Relaxed structures: MgSe/ZnTe on ZnSe0.25Te0.75(001)

Each layer is strained to the substrate's lattice, and an alloy is one quasirandom cell.

Bulk MgSe, strained in its (001) plane (MgSe), relaxed in r2SCAN+rVV10:
{"group": "I-4m2", "cell": {"a": 4.226, "c": 5.864}, "sites": [["Mg", "2d", 0, 0.5, 0.75], ["Se", "2b", 0, 0, 0.5]]}

Bulk ZnTe, strained in its (001) plane (ZnTe), relaxed in r2SCAN+rVV10:
{"group": "I-4m2", "cell": {"a": 4.226, "c": 6.209}, "sites": [["Te", "2d", 0, 0.5, 0.75], ["Zn", "2a", 0, 0, 0]]}

A superlattice of the two layers (6 Mg, 6 Se, 6 Te and 6 Zn atoms), relaxed in r2SCAN:
24
Lattice="4.2264 0 0 0 4.2264 0 0 0 36.271" pbc="T T T"
Mg 0 0 0.749
Se 2.113 0 2.217
Mg 2.113 2.113 3.683
Se 0 2.113 5.144
Mg 0 0 6.609
Se 2.113 0 8.071
Mg 2.113 2.113 9.536
Se 0 2.113 10.998
Mg 0 0 12.463
Se 2.113 0 13.926
Mg 2.113 2.113 15.389
Se 0 2.113 16.85
Zn 0 0 18.187
Te 2.113 0 19.737
Zn 2.113 2.113 21.288
Te 0 2.113 22.842
Zn 0 0 24.396
Te 2.113 0 25.949
Zn 2.113 2.113 27.503
Te 0 2.113 29.056
Zn 0 0 30.61
Te 2.113 0 32.164
Zn 2.113 2.113 33.719
Te 0 2.113 35.273
